Relaxed crystal structures

SrTi2O5 (Pmmn), relaxed in r2SCAN:
{"group": "Pmmn", "origin": 2, "cell": {"a": 11.539, "b": 3.72, "c": 5.107}, "sites": [["Sr", "2b", 0.25, 0.75, 0.8808], ["Ti", "4f", 0.403, 0.25, 0.4009], ["O", "2a", 0.25, 0.25, 0.5414], ["O", "4f", 0.5751, 0.25, 0.4804], ["O", "4f", 0.3787, 0.25, 0.0722]]}

NaSr2Nb5O10 (Pmc21), relaxed in r2SCAN:
{"group": "Pmc2_1", "cell": {"a": 30.927, "b": 5.874, "c": 5.113}, "sites": [["Sr", "4c", 0.1015, 0.2055, 0.25], ["Sr", "4c", 0.3046, 0.2057, 0.2502], ["Na", "2b", 0.5, 0.1246, 0.2767], ["Na", "2b", 0.5, 0.6258, 0.2774], ["Nb", "2a", 0, 0.127, 0.6136], ["Nb", "2a", 0, 0.6255, 0.6121], ["Nb", "4c", 0.2031, 0.127, 0.8864], ["Nb", "4c", 0.2031, 0.6255, 0.8879], ["Nb", "4c", 0.4058, 0.126, 0.6113], ["Nb", "4c", 0.4064, 0.6252, 0.6106], ["O", "4c", 0.0428, 0.1187, 0.9431], ["O", "4c", 0.0413, 0.6194, 0.9491], ["O", "4c", 0.1603, 0.1187, 0.5569], ["O", "4c", 0.1618, 0.6194, 0.5509], ["O", "4c", 0.2459, 0.1187, 0.5569], ["O", "4c", 0.2444, 0.6194, 0.5509], ["O", "4c", 0.3631, 0.1199, 0.9412], ["O", "4c", 0.3651, 0.619, 0.9469], ["O", "4c", 0.4482, 0.1238, 0.9441], ["O", "4c", 0.4486, 0.6254, 0.9444]]}

Sr2CuNb5O10 (Pma2), relaxed in r2SCAN:
{"group": "Pma2", "cell": {"a": 5.878, "b": 31.321, "c": 5.09}, "sites": [["Sr", "2c", 0.25, 0.6983, 0.199], ["Sr", "2c", 0.25, 0.8985, 0.8014], ["Sr", "2c", 0.25, 0.0986, 0.1986], ["Sr", "2c", 0.25, 0.2987, 0.8011], ["Cu", "2b", 0, 0.5, 0.0109], ["Cu", "2c", 0.25, 0.5003, 0.5077], ["Nb", "2a", 0, 0, 0.3454], ["Nb", "4d", 0, 0.2001, 0.6546], ["Nb", "4d", 0.0006, 0.4002, 0.3433], ["Nb", "2c", 0.25, 0.0011, 0.8427], ["Nb", "2c", 0.25, 0.2012, 0.1572], ["Nb", "2c", 0.25, 0.401, 0.8426], ["Nb", "2c", 0.25, 0.801, 0.1573], ["Nb", "2c", 0.25, 0.6002, 0.8416], ["O", "4d", 0.0044, 0.9578, 0.0092], ["O", "4d", 0.0044, 0.1579, 0.9908], ["O", "4d", 0.0031, 0.358, 0.0074], ["O", "4d", 0.0044, 0.7576, 0.9908], ["O", "4d", 0.002, 0.559, 0.01], ["O", "2c", 0.25, 0.9597, 0.5113], ["O", "2c", 0.25, 0.1598, 0.4886], ["O", "2c", 0.25, 0.3598, 0.5099], ["O", "2c", 0.25, 0.7595, 0.4887], ["O", "2c", 0.25, 0.5591, 0.5097], ["O", "2c", 0.25, 0.0416, 0.5124], ["O", "2c", 0.25, 0.2417, 0.4875], ["O", "2c", 0.25, 0.4414, 0.5079], ["O", "2c", 0.25, 0.8415, 0.4876], ["O", "2c", 0.25, 0.6409, 0.512]]}

Sr3Nb4O8Te (P21/m), relaxed in r2SCAN:
{"group": "P2_1/m", "cell": {"a": 5.146, "b": 5.886, "c": 16.534, "beta": 90.08}, "sites": [["Sr", "2e", 0.8008, 0.25, 0.9973], ["Sr", "2e", 0.2206, 0.25, 0.3758], ["Sr", "2e", 0.7779, 0.75, 0.3815], ["Te", "2e", 0.7298, 0.25, 0.4973], ["Nb", "4f", 0.3457, 0.0001, 0.1888], ["Nb", "2e", 0.8437, 0.25, 0.1915], ["Nb", "2e", 0.8437, 0.75, 0.1872], ["O", "4f", 0.0095, 0.0044, 0.1095], ["O", "2e", 0.5125, 0.25, 0.1128], ["O", "2e", 0.5127, 0.75, 0.1105], ["O", "4f", 0.0105, 0.9962, 0.2696], ["O", "2e", 0.513, 0.25, 0.2666], ["O", "2e", 0.5124, 0.75, 0.2646]]}

Sr2CaNb4O8Te (P21/m), relaxed in r2SCAN:
{"group": "P2_1/m", "cell": {"a": 5.13, "b": 5.87, "c": 16.222, "beta": 90.11}, "sites": [["Ca", "2e", 0.8082, 0.25, 0.997], ["Sr", "2e", 0.2206, 0.25, 0.3733], ["Sr", "2e", 0.7777, 0.75, 0.3789], ["Te", "2e", 0.7299, 0.25, 0.4973], ["Nb", "4f", 0.3451, 0.0003, 0.1824], ["Nb", "2e", 0.8437, 0.25, 0.1856], ["Nb", "2e", 0.8415, 0.75, 0.1807], ["O", "4f", 0.0084, 0.004, 0.1011], ["O", "2e", 0.517, 0.25, 0.105], ["O", "2e", 0.5062, 0.75, 0.1025], ["O", "4f", 0.0099, 0.996, 0.2648], ["O", "2e", 0.5128, 0.25, 0.2619], ["O", "2e", 0.511, 0.75, 0.2599]]}

Sr2LaNb4SbO8 (P21/m), relaxed in r2SCAN:
{"group": "P2_1/m", "cell": {"a": 5.147, "b": 5.874, "c": 16.483, "beta": 90}, "sites": [["Sr", "2e", 0.8003, 0.25, 0.9974], ["La", "2e", 0.2269, 0.25, 0.3846], ["Sr", "2e", 0.7786, 0.75, 0.3837], ["Sb", "2e", 0.7256, 0.25, 0.5002], ["Nb", "4f", 0.3453, -0.0003, 0.1894], ["Nb", "2e", 0.8439, 0.25, 0.1924], ["Nb", "2e", 0.844, 0.75, 0.1879], ["O", "4f", 0.0095, 0.0045, 0.1098], ["O", "2e", 0.5127, 0.25, 0.1134], ["O", "2e", 0.5135, 0.75, 0.1106], ["O", "4f", 0.0125, 0.9984, 0.2703], ["O", "2e", 0.5083, 0.25, 0.2686], ["O", "2e", 0.5129, 0.75, 0.2643]]}

BaSr2Nb4O8Te (P21/m), relaxed in r2SCAN:
{"group": "P2_1/m", "cell": {"a": 5.16, "b": 5.898, "c": 16.884, "beta": 89.98}, "sites": [["Ba", "2e", 0.7913, 0.25, 0.9972], ["Sr", "2e", 0.2212, 0.25, 0.3784], ["Sr", "2e", 0.7785, 0.75, 0.3843], ["Te", "2e", 0.7299, 0.25, 0.4974], ["Nb", "4f", 0.3474, -0.0002, 0.1956], ["Nb", "2e", 0.8452, 0.25, 0.1979], ["Nb", "2e", 0.8469, 0.75, 0.1942], ["O", "4f", 0.0122, 0.0048, 0.1189], ["O", "2e", 0.5112, 0.25, 0.121], ["O", "2e", 0.5186, 0.75, 0.1188], ["O", "4f", 0.012, 0.9965, 0.2746], ["O", "2e", 0.5142, 0.25, 0.2714], ["O", "2e", 0.5147, 0.75, 0.2696]]}

Sr3Nb4O9 (C2/m), relaxed in PBEsol:
{"group": "C2/m", "cell": {"a": 31.151, "b": 5.904, "c": 5.059, "beta": 90.45}, "sites": [["Sr", "4i", 0.2517, 0, 0.8039], ["Sr", "4i", 0.0512, 0, 0.1781], ["Sr", "4i", 0.0489, 0.5, 0.8107], ["Nb", "8j", 0.1504, 0.25, 0.3419], ["Nb", "4i", 0.1494, 0, 0.8388], ["Nb", "4i", 0.1516, 0.5, 0.8385], ["O", "8j", 0.1925, 0.2451, 0.0071], ["O", "4i", 0.1906, 0, 0.5097], ["O", "4i", 0.1918, 0.5, 0.51], ["O", "8j", 0.1089, 0.2549, 0.0038], ["O", "4i", 0.109, 0, 0.5067], ["O", "4i", 0.1102, 0.5, 0.5054], ["O", "4g", 0, 0.2499, 0]]}

Sr3Nb4O8Te (P21/m), relaxed in PBEsol:
{"group": "P2_1/m", "cell": {"a": 5.112, "b": 5.853, "c": 16.39, "beta": 90.15}, "sites": [["Sr", "2e", 0.8008, 0.25, 0.9961], ["Sr", "2e", 0.2194, 0.75, 0.3748], ["Sr", "2e", 0.778, 0.25, 0.3833], ["Te", "2e", 0.7278, 0.75, 0.4962], ["Nb", "4f", 0.3443, 0.0013, 0.189], ["Nb", "2e", 0.8433, 0.25, 0.1897], ["Nb", "2e", 0.8413, 0.75, 0.1895], ["O", "4f", 0.0075, 0.002, 0.1095], ["O", "2e", 0.5094, 0.25, 0.1116], ["O", "2e", 0.5128, 0.75, 0.1113], ["O", "4f", 0.0093, 0.0012, 0.2699], ["O", "2e", 0.5141, 0.75, 0.266], ["O", "2e", 0.5095, 0.25, 0.2663]]}

Sr3Nb4O8Te (C2/m), relaxed in PBEsol:
{"group": "C2/m", "cell": {"a": 33.21, "b": 5.846, "c": 5.12, "beta": 98.89}, "sites": [["Sr", "4i", 0.2516, 0, 0.3029], ["Sr", "4i", 0.0618, 0, 0.5369], ["Sr", "4i", 0.0595, 0.5, 0.0797], ["Te", "2a", 0, 0, 0], ["Te", "2d", 0, 0.5, 0.5], ["Nb", "8j", 0.1557, 0.2498, 0.7504], ["Nb", "4i", 0.1543, 0, 0.2477], ["Nb", "4i", 0.1564, 0.5, 0.2495], ["O", "8j", 0.1954, 0.2452, 0.4545], ["O", "4i", 0.1938, 0, 0.9565], ["O", "4i", 0.1949, 0.5, 0.9576], ["O", "8j", 0.1152, 0.2538, 0.3749], ["O", "4i", 0.1167, 0, 0.8802], ["O", "4i", 0.1178, 0.5, 0.8778]]}

BaSr2Nb4O8Te (P21/m), relaxed in PBEsol:
{"group": "P2_1/m", "cell": {"a": 5.126, "b": 5.868, "c": 16.723, "beta": 89.76}, "sites": [["Sr", "2e", 0.8017, 0.25, 0.9969], ["Ba", "2e", 0.2248, 0.25, 0.3791], ["Sr", "2e", 0.78, 0.75, 0.3733], ["Te", "2e", 0.7285, 0.25, 0.5076], ["Nb", "4f", 0.3425, 0.0002, 0.1853], ["Nb", "2e", 0.8414, 0.25, 0.1874], ["Nb", "2e", 0.84, 0.75, 0.1831], ["O", "4f", 0.0081, 0.0049, 0.1071], ["O", "2e", 0.5113, 0.25, 0.1104], ["O", "2e", 0.51, 0.75, 0.1082], ["O", "4f", 0.0041, 0.994, 0.2637], ["O", "2e", 0.5124, 0.25, 0.2612], ["O", "2e", 0.5085, 0.75, 0.26]]}

Sr2YbNb4O8Te (P21/m), relaxed in PBEsol:
{"group": "P2_1/m", "cell": {"a": 5.105, "b": 5.842, "c": 16.036, "beta": 90.09}, "sites": [["Yb", "2e", 0.8116, 0.25, 0.9957], ["Sr", "2e", 0.2192, 0.25, 0.3732], ["Sr", "2e", 0.7791, 0.75, 0.3795], ["Te", "2e", 0.7275, 0.25, 0.4973], ["Nb", "4f", 0.3459, 0.0003, 0.1819], ["Nb", "2e", 0.844, 0.25, 0.1851], ["Nb", "2e", 0.8426, 0.75, 0.1803], ["O", "4f", 0.0085, 0.0054, 0.0994], ["O", "2e", 0.5168, 0.25, 0.1036], ["O", "2e", 0.5098, 0.75, 0.1011], ["O", "4f", 0.0107, 0.9955, 0.2647], ["O", "2e", 0.5141, 0.25, 0.262], ["O", "2e", 0.5117, 0.75, 0.2599]]}

Sr2EuNb4O8Te (P21/m), relaxed in r2SCAN:
{"group": "P2_1/m", "cell": {"a": 5.145, "b": 5.886, "c": 16.481, "beta": 90.08}, "sites": [["Eu", "2e", 0.8037, 0.25, 0.9968], ["Sr", "2e", 0.2206, 0.25, 0.3754], ["Sr", "2e", 0.7778, 0.75, 0.3811], ["Te", "2e", 0.7299, 0.25, 0.4975], ["Nb", "4f", 0.3457, 0.0001, 0.1877], ["Nb", "2e", 0.8436, 0.25, 0.1904], ["Nb", "2e", 0.8438, 0.75, 0.1861], ["O", "4f", 0.0093, 0.0046, 0.108], ["O", "2e", 0.5127, 0.25, 0.1113], ["O", "2e", 0.5128, 0.75, 0.109], ["O", "4f", 0.0105, 0.9963, 0.2688], ["O", "2e", 0.5132, 0.25, 0.2657], ["O", "2e", 0.5124, 0.75, 0.2638]]}
